Relaxed structures from a DFT study of the aqueous oxidation of the In-Sb bond of InCl2(H2O)-SbH2 (a cluster model of InSb) by Br2; 3 further explicit waters

They can include metastable forms and fragments. Learned potentials proposed many of the starting structures.

The reactants' complex (2 Br, 2 Cl, 10 H, 1 In, 4 O and 1 Sb atoms, singlet), relaxed in B3LYP-D4 in a continuum of water:
20
pbc="F F F"
O 1.326 0.761 -0.703
In 0.166 2.632 -0.548
Cl 2.043 4.182 -0.791
Cl -0.839 2.557 -2.774
Sb -1.343 2.789 1.818
Br -2.968 -2.761 0.103
Br -2.281 -0.41 1.057
O 1.498 -0.747 1.543
O 0.401 -1.18 -2.238
O 0.53 -2.859 -0.078
H 1.403 0.282 0.165
H 0.948 0.081 -1.341
H -2.764 3.158 0.93
H -1.801 0.981 1.936
H 2.4 -0.872 1.879
H 0.981 -0.457 2.312
H -0.534 -1.055 -2.465
H 0.404 -1.866 -1.522
H -0.405 -3.021 0.14
H 0.835 -2.194 0.577

The products' complex (2 Br, 2 Cl, 10 H, 1 In, 4 O and 1 Sb atoms, singlet), relaxed in B3LYP-D4 in a continuum of water:
20
pbc="F F F"
O 0.645 1.345 -2.788
In -2.543 1.231 0.491
Cl -1.968 -0.355 2.227
Cl -0.606 2.6 0.006
Sb 0.74 -1.829 -0.317
Br -4.407 2.746 1.333
Br -3.349 -0.033 -1.584
O 2.144 -1.923 1.587
O -0.162 -1.145 -2.376
O 1.203 0.053 3.11
H 1.835 -1.205 2.216
H 0.27 1.798 -2.008
H 2.21 -1.846 -1.197
H 0.87 -0.156 -0.007
H 2.042 -2.762 2.066
H 0.259 0.085 2.868
H -1.128 -1.047 -2.273
H 0.159 -0.219 -2.598
H 1.566 0.895 2.792
H 0.217 1.767 -3.549

An intermediate (2 Br, 2 Cl, 10 H, 1 In, 4 O and 1 Sb atoms, singlet), relaxed in B3LYP-D4 in a continuum of water:
20
pbc="F F F"
O 0.973 0.132 -1.238
In 0.429 0.939 0.817
Cl 2.164 2.638 0.478
Cl -0.223 1.393 3.126
Sb 2.603 -1.133 1.676
Br 1.657 -3.519 1.978
Br -1.094 -2.239 -2.107
O -1.054 -0.777 0.812
O -1.235 2.052 -0.127
O -2.529 0.768 -2.013
H 0.946 0.818 -1.927
H 0.397 -0.604 -1.572
H 3.464 -1.114 3.141
H 3.898 -1.6 0.68
H -0.94 -1.413 1.538
H -1.092 -1.316 -0.021
H -0.984 2.911 -0.507
H -1.731 1.552 -0.854
H -2.185 -0.151 -2.098
H -3.466 0.664 -1.783
